Relaxed structures: Ca2Pd2Si

One point defect at a time was put into Ca2Pd2Si: Si vacancy; Pd-on-Ca antisite; Si-on-Pd antisite. The perfect cell has 30 atoms. Its lattice was held, and the atoms relaxed.

A neutral Si vacancy in Ca2Pd2Si (Fdd2), 30-atom cell, relaxed in r2SCAN:
29
Lattice="-4.9587 -7.5659 0 -4.9587 7.5659 0 4.9587 0 -8.3974" pbc="T T T"
Ca -0.814 -4.488 -8.357
Ca 0.814 4.488 -8.357
Si 0 0 -7.166
Ca 3.331 -0.713 -7.002
Ca -3.331 0.713 -7.002
Pd -1.565 -1.845 -6.94
Pd 1.565 1.845 -6.94
Si -2.479 -3.783 -5.732
Pd -0.876 -5.636 -5.564
Ca 0.855 -3.04 -5.612
Pd -4.082 -1.93 -5.564
Ca -0.855 3.04 -5.612
Ca -1.675 -0.688 -4.21
Ca 1.675 0.688 -4.21
Pd -3.422 1.922 -4.209
Pd -1.537 5.644 -4.209
Si -2.479 3.783 -2.935
Ca -4.127 -3.13 -2.821
Pd -0.921 1.938 -2.761
Ca -5.791 3.13 -2.821
Pd -4.038 5.628 -2.761
Si 0 0 -1.593
Pd -3.365 -5.749 -1.395
Pd -1.594 -1.817 -1.395
Ca -6.609 -0.777 -1.386
Ca -3.308 0.777 -1.386
Si -2.479 -3.783 -0.179
Pd -4.048 -1.919 -0.009
Pd -5.87 1.919 -0.009

A neutral Si vacancy in Ca2Pd2Si (Fdd2), 30-atom cell, relaxed in PBEsol:
29
Lattice="-4.8987 -7.521 0 -4.8987 7.521 0 4.8987 0 -8.3612" pbc="T T T"
Ca -0.807 -4.467 -8.323
Ca 0.807 4.467 -8.323
Si 0 0 -7.13
Ca 3.287 -0.71 -6.97
Ca -3.287 0.71 -6.97
Pd -1.553 -1.838 -6.918
Pd 1.553 1.838 -6.918
Si -2.449 -3.76 -5.699
Ca 0.841 -3.025 -5.587
Ca -0.841 3.025 -5.587
Pd -0.865 -5.609 -5.536
Pd -4.034 -1.912 -5.536
Ca -1.653 -0.689 -4.193
Ca 1.653 0.689 -4.193
Pd -3.377 1.901 -4.192
Pd -1.522 5.62 -4.192
Si -2.449 3.76 -2.936
Ca -4.077 -3.103 -2.808
Pd -0.903 1.926 -2.751
Ca -5.72 3.103 -2.808
Pd -3.996 5.595 -2.751
Si 0 0 -1.578
Pd -3.32 -5.709 -1.387
Pd -1.578 -1.812 -1.387
Ca -6.53 -0.764 -1.388
Ca -3.268 0.764 -1.388
Si -2.449 -3.76 -0.168
Pd -4.007 -1.91 -0.005
Pd -5.79 1.91 -0.005

A neutral Pd-on-Ca antisite in Ca2Pd2Si (Fdd2), 30-atom cell, relaxed in r2SCAN:
30
Lattice="-4.9587 -7.5659 0 -4.9587 7.5659 0 4.9587 0 -8.3974" pbc="T T T"
Pd -0.907 1.97 -8.317
Ca 0.681 4.478 -8.228
Si 0.055 -0.028 -7.228
Pd -1.527 -1.841 -6.959
Ca 3.325 -0.631 -6.997
Ca -3.124 0.836 -6.879
Pd 1.51 1.912 -6.941
Si -2.432 -3.766 -5.793
Ca 1.045 -3.158 -5.693
Pd -0.903 -5.617 -5.576
Pd -4.048 -1.967 -5.562
Pd -1.064 3.277 -5.284
Si -4.905 0.03 -4.408
Ca 1.482 0.823 -4.261
Ca -1.63 -0.798 -4.195
Pd -1.58 5.891 -4.167
Pd -3.366 1.837 -4.142
Si -2.339 3.805 -3.144
Ca -4.207 -3.206 -2.95
Pd -0.924 1.857 -2.752
Ca -5.758 3.052 -2.813
Pd -4.024 5.549 -2.77
Si 0 -0.069 -1.561
Pd -3.404 -5.789 -1.354
Pd -1.577 -1.883 -1.378
Ca -6.656 -0.716 -1.395
Ca -3.314 0.677 -1.406
Si -2.519 -3.827 -0.282
Ca -5.825 -4.505 -0.027
Pd -4.047 -1.975 -0.023

A neutral Pd-on-Ca antisite in Ca2Pd2Si (Fdd2), 30-atom cell, relaxed in PBEsol:
30
Lattice="-4.8987 -7.521 0 -4.8987 7.521 0 4.8987 0 -8.3612" pbc="T T T"
Pd -0.898 1.959 -8.27
Ca 0.674 4.457 -8.197
Si 0.044 -0.025 -7.184
Ca 3.275 -0.629 -6.973
Pd -1.527 -1.834 -6.931
Ca -3.1 0.822 -6.856
Pd 1.484 1.904 -6.897
Si -2.42 -3.743 -5.75
Ca 1.027 -3.143 -5.673
Pd -0.891 -5.583 -5.55
Pd -4.024 -1.959 -5.537
Pd -0.989 3.245 -5.293
Si -4.849 0.031 -4.379
Ca -1.609 -0.788 -4.183
Ca 1.47 0.822 -4.239
Pd -1.565 5.84 -4.165
Pd -3.311 1.827 -4.141
Si -2.298 3.778 -3.151
Ca -4.142 -3.18 -2.922
Ca -5.686 3.031 -2.795
Pd -3.977 5.515 -2.762
Pd -0.901 1.847 -2.744
Si 0.007 -0.069 -1.549
Pd -1.567 -1.869 -1.378
Ca -6.572 -0.713 -1.392
Ca -3.276 0.682 -1.4
Pd -3.354 -5.747 -1.345
Si -2.485 -3.796 -0.252
Ca -5.762 -4.482 -0.025
Pd -4.013 -1.959 -0.023

A neutral Si-on-Pd antisite in Ca2Pd2Si (Fdd2), 30-atom cell, relaxed in r2SCAN:
30
Lattice="-4.9587 -7.5659 0 -4.9587 7.5659 0 4.9587 0 -8.3974" pbc="T T T"
Pd 0.914 -1.923 -8.385
Ca 0.857 4.472 -8.384
Pd -0.874 1.956 -8.344
Si 0.043 0.022 -7.148
Pd -1.553 -1.828 -6.956
Ca 3.347 -0.788 -7.035
Ca -3.338 0.765 -7.018
Pd 1.673 1.859 -6.883
Si -0.878 -5.665 -5.763
Si -2.454 -3.703 -5.604
Ca 0.823 -3.081 -5.623
Pd -4.079 -1.846 -5.587
Ca -0.793 3.062 -5.581
Si -5.143 0.018 -4.322
Ca -1.649 -0.711 -4.205
Ca 1.681 0.651 -4.2
Pd -3.464 1.777 -4.184
Pd -1.593 5.635 -4.133
Si -2.557 3.706 -2.978
Ca -5.835 3.089 -2.851
Ca -4.121 -3.064 -2.809
Pd -0.896 1.945 -2.792
Pd -4.057 5.603 -2.757
Si 0.005 0.005 -1.583
Pd -3.364 -5.718 -1.397
Pd -1.567 -1.832 -1.382
Ca -6.608 -0.689 -1.375
Ca -3.309 0.746 -1.389
Si -2.474 -3.777 -0.177
Ca -5.762 -4.47 -0.036

A neutral Si-on-Pd antisite in Ca2Pd2Si (Fdd2), 30-atom cell, relaxed in PBEsol:
30
Lattice="-4.8987 -7.521 0 -4.8987 7.521 0 4.8987 0 -8.3612" pbc="T T T"
Ca 0.844 4.448 -8.35
Pd 0.897 -1.913 -8.346
Pd -0.859 1.936 -8.318
Si 0.04 0.019 -7.11
Ca 3.308 -0.773 -7.002
Ca -3.283 0.751 -6.994
Pd -1.541 -1.825 -6.928
Pd 1.649 1.849 -6.866
Si -0.849 -5.631 -5.726
Si -2.428 -3.693 -5.585
Ca 0.819 -3.052 -5.599
Pd -4.028 -1.84 -5.557
Ca -0.785 3.044 -5.562
Si -5.063 0.009 -4.284
Ca -1.629 -0.706 -4.187
Ca 1.661 0.658 -4.181
Pd -3.417 1.785 -4.183
Pd -1.581 5.602 -4.122
Si -2.529 3.689 -2.956
Ca -4.076 -3.041 -2.795
Pd -0.884 1.932 -2.784
Ca -5.765 3.071 -2.837
Pd -4.015 5.58 -2.745
Si -0.001 0.011 -1.562
Pd -3.319 -5.679 -1.395
Pd -1.555 -1.826 -1.376
Ca -6.528 -0.694 -1.373
Ca -3.277 0.738 -1.393
Si -2.444 -3.757 -0.165
Ca -5.698 -4.452 -0.035
